Relaxed point defects in BeO (R3m)

Each is one defect in a periodic cell, named by the atoms that it adds and removes. Nearby atoms may have rearranged, and its site needn't be the most stable one. Unless it was free, the lattice is the bulk crystal's, which may come from another functional.

Li in place of one Be atom (Be64LiO65, charge +1, atomic moments summing to 1.8 μB), loosely relaxed in r2SCAN:
130
Lattice="-6.7227 -6.9865 0 2.6891 -9.3153 0 -1.3445 0.7763 10.932" pbc="T T T"
Be -2.691 -13.972 0.001
Be -4.034 -11.658 0.006
Be -1.344 -11.647 0.001
Be -5.385 -9.318 0.015
Be -2.682 -9.322 0.012
Be -0.001 -9.316 0.002
Be 2.677 -9.309 0.007
Be -4.036 -6.978 0.012
Be -1.333 -6.979 0.004
Be 1.344 -6.987 0.002
Be -2.688 -4.655 0
Be 0.001 -4.657 0.002
Be -1.347 -2.329 0.001
O -2.688 -13.972 1.643
O -1.344 -11.644 1.646
O -0.002 -9.315 1.646
O -1.346 -6.986 1.649
O 1.343 -6.986 1.646
O -2.689 -4.656 1.645
O -0.002 -4.657 1.649
O -1.346 -2.329 1.645
O -4.034 -11.645 1.651
O -5.38 -9.312 1.664
O -2.688 -9.317 1.654
O -6.721 -6.988 1.655
O -4.036 -6.987 1.661
Be -4.032 -14.741 2.177
Be -2.686 -12.421 2.182
Be -4.032 -10.096 2.184
Be -1.341 -10.096 2.184
Be 1.34 -10.093 2.178
Be -5.381 -7.76 2.202
Be -2.688 -7.765 2.183
Be 0.002 -7.764 2.18
Be -4.035 -5.424 2.18
Be -1.348 -5.43 2.18
Be 1.343 -5.434 2.18
Be -2.691 -3.103 2.181
Be -0.008 -3.105 2.181
O -4.035 -14.733 3.818
O -5.379 -12.415 3.828
O -2.686 -12.419 3.83
O -4.025 -10.097 3.829
O -1.344 -10.092 3.833
O -2.679 -7.768 3.828
O 0.003 -7.763 3.829
O -4.032 -5.421 3.823
O -1.345 -5.434 3.83
O -2.687 -3.1 3.831
O -0.007 -3.107 3.83
O -1.354 -0.777 3.823
O -5.379 -7.759 3.873
Be -2.69 -13.967 4.361
Be -4.029 -11.651 4.366
Be -1.345 -11.643 4.366
Be -5.372 -9.335 4.369
Be -2.686 -9.318 4.365
Be -0.006 -9.312 4.365
Be -6.749 -6.958 4.368
Be -4.009 -6.964 4.362
Be -1.336 -6.983 4.36
Be 1.342 -6.977 4.362
Be 0.002 -4.658 4.363
Be -2.684 -4.647 4.362
Be -1.346 -2.322 4.366
O -4.019 -11.677 6.018
O -1.344 -11.646 6.017
O -5.373 -9.493 5.983
O -2.694 -9.319 6.019
O -0.027 -9.312 6.015
O -1.332 -6.979 6.012
O 1.321 -6.967 6.012
O -6.873 -6.892 5.972
O -3.879 -6.898 5.972
O -5.376 -4.665 6.015
O -0.008 -4.673 6.014
O -2.672 -4.636 6.014
O -1.341 -2.323 6.02
Li -5.398 -7.769 6.5
Be -4.051 -14.734 6.559
Be -5.378 -12.421 6.561
Be -2.68 -12.432 6.56
Be -4.03 -10.131 6.561
Be -1.356 -10.104 6.562
Be -2.679 -7.777 6.569
Be 0.001 -7.771 6.565
Be -4.023 -5.414 6.561
Be -1.352 -5.433 6.566
Be -2.69 -3.092 6.561
Be -0.016 -3.12 6.566
Be -1.367 -0.773 6.561
O -5.379 -12.421 8.205
O -2.687 -12.425 8.205
O -4.033 -10.099 8.21
O -1.347 -10.095 8.205
O -2.688 -7.768 8.21
O 0 -7.766 8.204
O -6.724 -5.433 8.206
O -4.034 -5.435 8.207
O -1.348 -5.437 8.205
O -2.689 -3.105 8.205
O -0.004 -3.109 8.211
O -1.348 -0.778 8.208
O -5.378 -7.772 8.384
Be -5.382 -13.971 8.744
Be -4.032 -11.653 8.745
Be -1.346 -11.647 8.744
Be -2.687 -9.322 8.746
Be -0.006 -9.316 8.745
Be -6.746 -6.973 8.748
Be -1.341 -6.987 8.745
Be -5.378 -4.655 8.745
Be -2.687 -4.654 8.744
Be 0 -4.664 8.745
Be -1.349 -2.33 8.746
Be -5.378 -9.343 8.756
Be -4.011 -6.974 8.751
O -5.38 -13.975 10.392
O -4.034 -11.646 10.392
O -5.379 -9.321 10.42
O -2.69 -9.315 10.393
O 0 -9.315 10.393
O -6.724 -6.988 10.413
O -4.034 -6.988 10.416
O -1.345 -6.987 10.391
O -5.379 -4.661 10.393
O -2.688 -4.658 10.392
O -0.001 -4.66 10.392
O -4.034 -2.329 10.391
O -1.343 -2.328 10.395

Li in place of one Be atom (Be124LiO125, charge -1), relaxed in r2SCAN:
250
Lattice="-6.7227 -3.8814 10.932 0 7.7628 10.932 -6.7227 3.8814 -10.932" pbc="T T T"
O -6.723 3.882 -9.286
O -8.066 3.106 -7.1
O -5.379 3.106 -7.1
O -6.723 5.433 -7.1
Be -6.723 3.882 -6.564
O -6.723 3.882 -4.916
Be -8.065 3.106 -4.375
Be -5.38 3.106 -4.375
Be -6.722 5.432 -4.375
O -8.066 3.106 -2.73
O -5.379 3.106 -2.73
O -6.722 5.433 -2.73
Be -10.755 1.553 -2.195
Be -8.069 1.554 -2.194
Be -5.377 1.553 -2.194
Be -2.69 1.553 -2.195
Be -9.412 3.88 -2.194
Be -6.723 3.882 -2.17
Be -4.033 3.88 -2.194
Be -8.066 6.211 -2.194
Be -5.379 6.211 -2.194
Be -6.722 8.538 -2.195
O -8.079 1.544 -0.558
O -5.366 1.544 -0.558
O -9.425 3.876 -0.558
O -4.02 3.876 -0.558
O -8.069 6.225 -0.558
O -5.376 6.225 -0.558
O -2.684 1.55 -0.544
O -10.762 1.55 -0.544
O -6.723 3.882 -0.523
O -6.722 8.545 -0.544
Be -10.757 0.001 0
Be -8.071 0.002 0.003
Be -5.375 0.001 0.003
Be -2.688 0.001 0
Be 0 0 -0.002
Be -9.409 2.331 -0.001
Be -6.723 2.31 0.022
Be -4.037 2.331 -0.002
Be -1.345 2.328 0
Be -10.757 4.655 0.003
Be -8.084 4.667 0.022
Be -5.362 4.667 0.022
Be -2.688 4.654 0.003
Be -9.409 6.989 0.003
Be -6.722 6.983 -0.001
Be -4.036 6.989 0.003
Be -5.379 9.316 0
O -10.76 0 1.648
O -8.084 -0.031 1.647
O -5.361 -0.031 1.647
O -2.685 -0.001 1.648
O -6.723 2.168 1.596
O -12.104 2.326 1.648
O -9.413 2.328 1.642
O -4.032 2.328 1.642
O -1.342 2.326 1.648
O -10.792 4.659 1.647
O -8.206 4.738 1.596
O -5.239 4.738 1.596
O -2.654 4.659 1.647
O -9.43 7.017 1.647
O -6.723 6.989 1.642
O -4.015 7.017 1.647
O -8.066 9.319 1.648
O -5.379 9.319 1.648
Be -12.101 -0.775 2.183
Be -1.344 -0.776 2.183
Be -8.049 1.543 2.172
Be -5.396 1.543 2.172
Be -10.748 1.558 2.181
Be -2.697 1.557 2.181
Be 0 1.552 2.183
Be -9.411 3.902 2.172
Li -6.723 3.882 2.167
Be -4.034 3.902 2.172
Be -8.085 6.199 2.172
Be -5.36 6.2 2.172
Be -6.722 8.53 2.181
O -9.415 -0.778 3.836
O -6.723 -0.777 3.832
O -4.03 -0.778 3.836
O -8.069 1.55 3.836
O -5.377 1.549 3.836
O -10.757 1.552 3.832
O -2.688 1.552 3.832
O -12.104 3.88 3.836
O -9.415 3.882 3.836
O -4.03 3.882 3.836
O -1.341 3.88 3.836
O -10.757 6.211 3.832
O -8.069 6.213 3.836
O -5.376 6.213 3.836
O -2.688 6.211 3.832
O -9.411 8.543 3.836
O -6.722 8.541 3.832
O -4.034 8.543 3.836
O -6.723 3.882 3.987
Be -10.756 0.002 4.369
Be -8.067 0.007 4.365
Be -5.379 0.007 4.365
Be -2.689 0.002 4.368
Be -12.099 2.328 4.368
Be -9.403 2.334 4.362
Be -6.723 2.35 4.378
Be -4.042 2.334 4.362
Be -1.346 2.328 4.368
Be -8.049 4.648 4.378
Be -5.396 4.648 4.378
Be -10.75 4.655 4.365
Be -2.695 4.655 4.365
Be -9.406 6.983 4.365
Be -6.722 6.977 4.362
Be -4.039 6.983 4.365
Be -8.066 9.314 4.368
Be -5.379 9.314 4.369
O -10.757 0 6.018
O -8.068 -0.003 6.019
O -5.377 -0.003 6.019
O -2.688 0 6.018
O -12.102 2.329 6.018
O -9.412 2.329 6.021
O -6.723 2.311 6.049
O -4.034 2.329 6.021
O -1.344 2.329 6.018
O -10.76 4.659 6.019
O -8.083 4.667 6.049
O -5.362 4.667 6.049
O -2.685 4.659 6.019
O -9.414 6.989 6.019
O -6.722 6.986 6.021
O -4.031 6.989 6.019
O -8.067 9.316 6.018
O -5.378 9.316 6.018
Be -6.722 3.882 6.543
Be -9.411 -0.776 6.552
Be -6.722 -0.775 6.553
Be -4.034 -0.776 6.552
Be -10.754 1.554 6.554
Be -8.067 1.551 6.559
Be -5.378 1.551 6.559
Be -2.691 1.554 6.554
Be -12.101 3.883 6.552
Be -9.413 3.883 6.559
Be -4.032 3.883 6.559
Be -1.344 3.883 6.552
Be -10.755 6.21 6.553
Be -8.069 6.211 6.559
Be -5.376 6.211 6.559
Be -2.69 6.21 6.553
Be -9.412 8.539 6.552
Be -6.722 8.537 6.554
Be -4.032 8.539 6.552
O -9.41 -0.778 8.198
O -6.722 -0.777 8.202
O -4.035 -0.778 8.198
O -10.756 1.553 8.2
O -8.07 1.55 8.21
O -5.375 1.55 8.21
O -2.689 1.553 8.2
O -12.102 3.885 8.198
O -9.415 3.88 8.21
O -6.722 3.882 8.208
O -4.03 3.88 8.21
O -1.343 3.885 8.198
O -10.757 6.211 8.202
O -8.068 6.214 8.21
O -5.377 6.215 8.21
O -2.688 6.211 8.202
O -9.415 8.539 8.198
O -6.722 8.54 8.2
O -4.03 8.539 8.198
Be -6.723 -2.329 8.737
Be -8.068 -0.001 8.739
Be -5.377 -0.001 8.739
Be -9.415 2.327 8.742
Be -6.723 2.329 8.737
Be -4.03 2.327 8.742
Be -10.758 4.658 8.739
Be -8.067 4.658 8.737
Be -5.378 4.658 8.737
Be -2.687 4.658 8.739
Be -12.101 6.987 8.737
Be -9.412 6.988 8.739
Be -6.723 6.99 8.742
Be -4.033 6.988 8.739
Be -1.344 6.987 8.737
O -6.723 -2.33 10.389
O -8.063 -0.003 10.388
O -5.382 -0.003 10.388
O -9.412 2.329 10.392
O -6.722 2.329 10.392
O -4.033 2.329 10.392
O -10.757 4.663 10.388
O -8.067 4.658 10.392
O -5.378 4.658 10.392
O -2.688 4.663 10.388
O -12.102 6.988 10.389
O -9.417 6.985 10.388
O -6.723 6.987 10.392
O -4.029 6.985 10.388
O -1.343 6.987 10.389
Be -5.378 -1.553 10.932
Be -6.723 0.775 10.932
Be -8.068 3.105 10.933
Be -5.377 3.105 10.933
Be -9.413 5.435 10.932
Be -6.723 5.436 10.933
Be -4.032 5.435 10.932
Be -1.344 5.434 10.932
O -6.723 0.776 12.579
O -8.063 3.108 12.58
O -5.383 3.108 12.58
O -9.412 5.434 12.579
O -6.723 5.429 12.58
O -4.033 5.434 12.579
Be -8.062 0 13.116
Be -5.383 0.001 13.116
Be -9.411 2.329 13.11
Be -6.722 2.329 13.114
Be -4.034 2.33 13.11
Be -10.753 4.662 13.116
Be -8.068 4.658 13.114
Be -5.378 4.658 13.114
Be -2.692 4.663 13.116
Be -9.415 6.982 13.116
Be -6.723 6.986 13.11
Be -4.031 6.982 13.116
O -6.722 2.329 14.764
O -8.067 4.658 14.764
O -5.378 4.658 14.764
Be -6.723 0.775 15.3
Be -8.069 3.104 15.299
Be -5.376 3.104 15.299
Be -9.413 5.435 15.3
Be -6.723 5.437 15.299
Be -4.033 5.435 15.3
O -6.723 0.778 16.949
O -8.067 3.106 16.949
O -5.379 3.106 16.949
O -9.41 5.433 16.949
O -6.723 5.434 16.949
O -4.035 5.433 16.949
Be -6.722 2.329 17.485
Be -8.067 4.658 17.485
Be -5.378 4.658 17.485
O -6.722 2.33 19.133
O -8.066 4.658 19.133
O -5.379 4.658 19.133
